Relaxed structures: Amm2 BaTiO3(100) on P213 ZrOS(100)

2 cells of BaTiO3(100) on 1 of ZrOS(100), with [001] along [010]; the film is strained by +0.7% and +0.4% in the plane and −0.1% along its normal. The learned potential PET-MAD placed the film on the substrate, for up to three pairs of terminations. DFT then relaxed up to 6 Å on each side of the interface, with the rest of the substrate held and the rest of the film rigid, and the same atoms of each slab alone.

The interface (10 Ba, 44 O, 14 S, 10 Ti and 14 Zr atoms), relaxed in r2SCAN+rVV10:
92
Lattice="5.708 0 0 0 5.708 0 0 0 51.84" pbc="T T F"
O 0.837 0.576 6.814
S 3.427 5.129 6.912
Zr 4.854 1.415 6.982
S 0.43 3.29 7.919
O 3.295 2.33 7.963
Zr 1.885 0.961 8.453
Zr 3.895 3.849 9.227
S 5.213 0.503 9.677
O 2.337 5.128 9.752
S 2.393 2.365 10.773
O 5.17 3.416 10.822
Zr 1.05 4.66 11.29
Zr 4.686 1.832 12.079
O 0.54 0.54 12.561
S 3.327 5.235 12.628
O 3.394 2.314 13.641
S 0.473 3.327 13.574
Zr 1.832 1.022 14.123
Zr 3.876 3.876 14.933
O 2.314 5.168 15.415
S 5.235 0.473 15.482
S 2.381 2.381 16.428
O 5.168 3.394 16.495
Zr 1.022 4.686 16.977
Zr 4.686 1.832 17.787
O 0.54 0.54 18.269
S 3.327 5.235 18.336
O 3.394 2.314 19.349
S 0.473 3.327 19.282
Zr 1.832 1.022 19.831
Zr 3.892 3.864 20.656
O 2.295 5.131 21.057
S 5.222 0.478 21.183
S 2.38 2.354 22.17
O 5.167 3.373 22.236
Zr 1.036 4.694 22.647
Zr 4.653 1.803 23.52
S 3.243 5.209 23.944
O 0.429 0.492 23.998
S 0.686 3.337 24.927
Zr 1.864 1.033 25.365
O 3.731 1.868 25.401
O 2.276 5.687 27.045
O 5.328 0.12 27.177
Ti 4.178 1.476 27.285
Ti 1.113 4.082 27.316
O 2.351 2.799 27.39
O 5.311 2.865 27.537
O 3.85 1.331 29.25
O 1.043 4.325 29.24
Ba 3.926 4.297 29.21
Ba 1.125 1.346 29.269
O 5.276 0 31.241
Ti 4.047 1.395 31.217
O 5.277 2.793 31.195
O 2.423 2.863 31.217
Ti 1.188 4.249 31.242
O 2.423 5.638 31.257
Ba 1.108 1.397 33.202
O 3.865 1.396 33.202
O 1.011 4.25 33.202
Ba 3.962 4.251 33.202
Ti 4.052 1.401 35.185
O 2.408 2.848 35.186
O 5.279 2.77 35.186
Ti 1.198 4.255 35.185
O 2.424 5.624 35.186
O 5.262 5.702 35.186
Ba 1.108 1.397 37.17
O 3.865 1.396 37.17
O 1.011 4.25 37.17
Ba 3.962 4.251 37.17
Ti 4.052 1.401 39.153
O 2.408 2.848 39.153
O 5.279 2.77 39.154
Ti 1.198 4.255 39.153
O 2.424 5.624 39.154
O 5.262 5.702 39.153
Ba 1.107 1.395 41.111
O 3.864 1.394 41.118
O 1.01 4.248 41.118
Ba 3.961 4.249 41.111
O 2.443 2.844 43.14
O 5.299 2.795 43.14
O 2.445 5.649 43.14
O 5.297 5.698 43.14
Ti 4.01 1.393 43.153
Ti 1.156 4.247 43.153
Ba 1.114 1.395 44.987
O 3.862 1.393 45.039
O 1.008 4.247 45.039
Ba 3.968 4.249 44.987

The strained slab of Amm2 BaTiO3(100) alone (10 Ba, 30 O and 10 Ti atoms), relaxed in r2SCAN+rVV10:
50
Lattice="5.708 0 0 0 5.708 0 0 0 32" pbc="T T F"
O 5.214 0.013 7.119
O 5.214 2.774 7.119
O 2.36 2.867 7.119
O 2.36 5.628 7.119
Ti 4.05 1.393 7.231
Ti 1.196 4.247 7.231
Ba 1.101 1.394 9.012
Ba 3.955 4.248 9.011
O 3.867 1.393 9.098
O 1.013 4.247 9.098
O 5.276 0.003 11.081
Ti 4.059 1.394 11.097
O 5.277 2.784 11.081
O 2.422 2.857 11.081
Ti 1.204 4.248 11.097
O 2.423 5.638 11.081
Ba 1.114 1.395 13.053
O 3.871 1.394 13.054
O 1.017 4.248 13.054
Ba 3.968 4.249 13.053
Ti 4.059 1.399 15.037
O 2.414 2.846 15.037
O 5.285 2.768 15.037
Ti 1.204 4.253 15.037
O 2.431 5.622 15.037
O 5.268 5.7 15.037
Ba 1.114 1.395 17.021
O 3.871 1.394 17.021
O 1.017 4.248 17.021
Ba 3.968 4.249 17.021
Ti 4.059 1.399 19.004
O 2.414 2.846 19.005
O 5.285 2.768 19.005
Ti 1.204 4.253 19.004
O 2.431 5.622 19.005
O 5.268 5.7 19.005
Ba 1.113 1.393 20.962
O 3.871 1.392 20.969
O 1.017 4.246 20.969
Ba 3.967 4.247 20.962
Ti 4.016 1.391 23.004
O 2.449 2.842 22.991
O 5.305 2.793 22.991
Ti 1.162 4.245 23.004
O 2.451 5.647 22.991
O 5.303 5.696 22.991
Ba 1.12 1.393 24.839
Ba 3.974 4.247 24.839
O 3.868 1.391 24.89
O 1.014 4.245 24.89

The interface (10 Ba, 44 O, 14 S, 10 Ti and 14 Zr atoms), relaxed in r2SCAN+rVV10:
92
Lattice="5.708 0 0 0 5.708 0 0 0 51.84" pbc="T T F"
S 2.578 2.355 6.599
O 5.412 3.293 6.757
Zr 1.189 4.28 7.442
Zr 4.662 1.896 7.99
O 0.548 0.471 8.261
S 3.433 5.222 8.513
O 3.439 2.306 9.611
S 0.511 3.268 9.601
Zr 1.829 0.99 9.896
Zr 3.849 3.899 10.873
O 2.299 5.192 11.277
S 5.26 0.463 11.351
S 2.381 2.381 12.319
O 5.168 3.394 12.386
Zr 1.022 4.686 12.869
Zr 4.686 1.832 13.678
O 0.54 0.54 14.16
S 3.327 5.235 14.227
O 3.394 2.314 15.24
S 0.473 3.327 15.173
Zr 1.832 1.022 15.723
Zr 3.876 3.876 16.532
O 2.314 5.168 17.014
S 5.235 0.473 17.081
S 2.381 2.381 18.027
O 5.168 3.394 18.094
Zr 1.022 4.686 18.577
Zr 4.686 1.832 19.386
O 0.54 0.54 19.868
S 3.327 5.235 19.935
S 0.457 3.317 20.892
O 3.412 2.337 20.989
Zr 1.846 1.039 21.383
Zr 3.905 3.854 22.357
O 2.248 5.101 22.575
S 5.232 0.43 22.716
S 2.353 2.302 23.77
O 5.28 3.262 23.94
Zr 1.042 4.715 24.18
Zr 4.566 1.653 25.066
S 3.318 5.02 25.253
O 0.439 0.45 25.58
O 4.624 2.366 26.93
O 1.882 2.267 27.445
Ti 0.858 0.825 27.505
Ti 3.568 3.962 27.526
O 4.893 5.1 27.718
O 2.047 5.193 27.768
O 3.483 3.644 29.442
O 0.528 0.996 29.468
Ba 3.54 0.966 29.451
Ba 0.677 3.721 29.464
Ti 0.757 0.913 31.428
O 1.995 5.221 31.389
O 4.84 5.152 31.427
O 2.001 2.296 31.46
O 4.852 2.372 31.478
Ti 3.619 3.759 31.453
O 0.581 0.906 33.412
Ba 3.533 0.905 33.412
Ba 0.678 3.759 33.412
O 3.435 3.76 33.412
Ti 0.768 0.901 35.395
O 1.978 2.308 35.395
O 4.849 2.387 35.396
Ti 3.623 3.755 35.395
O 1.995 5.241 35.396
O 4.832 5.162 35.395
O 0.581 0.906 37.38
Ba 3.533 0.905 37.38
Ba 0.678 3.759 37.38
O 3.435 3.76 37.38
Ti 0.768 0.901 39.363
O 1.978 2.308 39.363
O 4.849 2.387 39.364
Ti 3.623 3.755 39.363
O 1.995 5.241 39.364
O 4.832 5.162 39.363
O 0.581 0.908 41.328
Ba 3.531 0.907 41.321
Ba 0.677 3.761 41.321
O 3.435 3.762 41.328
O 2.013 2.312 43.35
O 4.869 2.361 43.35
O 2.015 5.215 43.35
O 4.867 5.167 43.35
Ti 0.726 0.909 43.363
Ti 3.58 3.763 43.363
O 0.578 0.909 45.248
Ba 3.538 0.908 45.197
Ba 0.684 3.762 45.197
O 3.432 3.763 45.248

The interface (10 Ba, 44 O, 14 S, 10 Ti and 14 Zr atoms), relaxed in r2SCAN+rVV10:
92
Lattice="5.708 0 0 0 5.708 0 0 0 51.84" pbc="T T F"
O 0.837 0.576 6.676
Zr 4.854 1.415 6.844
S 3.427 5.129 6.774
O 3.295 2.33 7.825
S 0.43 3.29 7.781
Zr 1.885 0.961 8.314
Zr 3.895 3.849 9.088
S 5.213 0.503 9.539
O 2.337 5.128 9.614
S 2.393 2.365 10.634
O 5.17 3.416 10.683
Zr 1.05 4.66 11.152
Zr 4.686 1.832 11.94
O 0.54 0.54 12.422
S 3.327 5.235 12.49
S 0.473 3.327 13.435
O 3.394 2.314 13.503
Zr 1.832 1.022 13.985
Zr 3.876 3.876 14.794
S 5.235 0.473 15.344
O 2.314 5.168 15.276
S 2.381 2.381 16.289
O 5.168 3.394 16.357
Zr 1.022 4.686 16.839
Zr 4.686 1.832 17.648
O 0.54 0.54 18.131
S 3.327 5.235 18.198
S 0.473 3.327 19.143
O 3.394 2.314 19.211
Zr 1.832 1.022 19.693
Zr 3.884 3.887 20.498
S 5.234 0.484 21.022
O 2.316 5.161 20.971
S 2.361 2.368 22.029
O 5.172 3.424 22.043
Zr 1.026 4.718 22.552
Zr 4.675 1.873 23.33
O 0.389 0.508 23.866
S 3.251 5.204 23.955
S 0.535 3.374 24.797
Zr 1.941 1.31 25.01
O 3.639 2.262 25.016
O 1.867 1.082 26.993
Ba 4.824 1.268 27.282
Ba 2.135 4.081 27.3
O 4.774 4.168 27.493
O 3.328 2.592 29.238
O 0.544 2.651 29.248
Ti 4.991 4.103 29.242
O 0.559 5.521 29.314
O 3.34 5.579 29.301
Ti 2.056 1.215 29.394
O 1.959 1.247 31.277
Ba 4.882 1.238 31.289
Ba 2.045 4.081 31.289
O 4.788 4.08 31.334
Ti 2.134 1.228 33.28
O 3.343 2.635 33.28
O 0.506 2.714 33.281
Ti 4.988 4.082 33.28
O 0.489 5.489 33.28
O 3.36 5.568 33.281
O 1.947 1.233 35.265
Ba 4.898 1.232 35.264
Ba 2.044 4.086 35.264
O 4.801 4.087 35.265
Ti 2.134 1.228 37.248
O 3.343 2.635 37.248
O 0.506 2.714 37.249
Ti 4.988 4.082 37.248
O 0.489 5.489 37.248
O 3.36 5.568 37.249
O 1.947 1.233 39.233
Ba 4.898 1.232 39.232
Ba 2.044 4.086 39.232
O 4.801 4.087 39.233
Ti 2.134 1.234 41.188
O 3.348 2.624 41.204
O 0.494 2.699 41.203
Ti 4.988 4.088 41.188
O 0.493 5.479 41.204
O 3.348 5.553 41.203
O 1.945 1.234 43.184
O 4.799 4.088 43.184
Ba 4.889 1.233 43.271
Ba 2.035 4.087 43.271
Ti 2.128 1.234 45.056
Ti 4.982 4.088 45.056
O 3.291 2.613 45.176
O 0.437 2.708 45.175
O 0.437 5.468 45.176
O 3.291 5.562 45.175

The strained slab of Amm2 BaTiO3(100) alone (10 Ba, 30 O and 10 Ti atoms), relaxed in r2SCAN+rVV10:
50
Lattice="5.708 0 0 0 5.708 0 0 0 32" pbc="T T F"
O 1.942 1.236 7.105
O 4.795 4.091 7.105
Ba 4.894 1.236 7.16
Ba 2.039 4.092 7.16
Ti 2.087 1.237 8.994
O 3.375 2.64 9.011
O 0.521 2.688 9.01
Ti 4.941 4.09 8.994
O 0.521 5.494 9.01
O 3.375 5.542 9.011
O 1.943 1.236 11.023
Ba 4.888 1.236 11.039
Ba 2.034 4.091 11.039
O 4.797 4.09 11.023
Ti 2.128 1.23 12.994
O 3.337 2.637 12.995
O 0.5 2.716 12.995
Ti 4.982 4.084 12.994
O 0.483 5.491 12.995
O 3.354 5.57 12.995
O 1.941 1.236 14.979
Ba 4.892 1.234 14.979
Ba 2.038 4.088 14.979
O 4.795 4.09 14.979
Ti 2.128 1.23 16.962
O 3.337 2.637 16.962
O 0.5 2.716 16.963
Ti 4.982 4.084 16.962
O 0.483 5.491 16.962
O 3.354 5.57 16.963
O 1.941 1.236 18.947
Ba 4.892 1.234 18.947
Ba 2.038 4.088 18.947
O 4.795 4.09 18.947
Ti 2.128 1.236 20.902
O 3.341 2.627 20.918
O 0.488 2.701 20.918
Ti 4.982 4.09 20.902
O 0.487 5.481 20.918
O 3.342 5.555 20.918
O 1.939 1.237 22.898
O 4.793 4.091 22.898
Ba 4.883 1.235 22.986
Ba 2.029 4.089 22.986
Ti 2.122 1.236 24.771
Ti 4.976 4.09 24.771
O 3.285 2.615 24.89
O 0.431 2.71 24.889
O 0.431 5.47 24.89
O 3.285 5.564 24.889
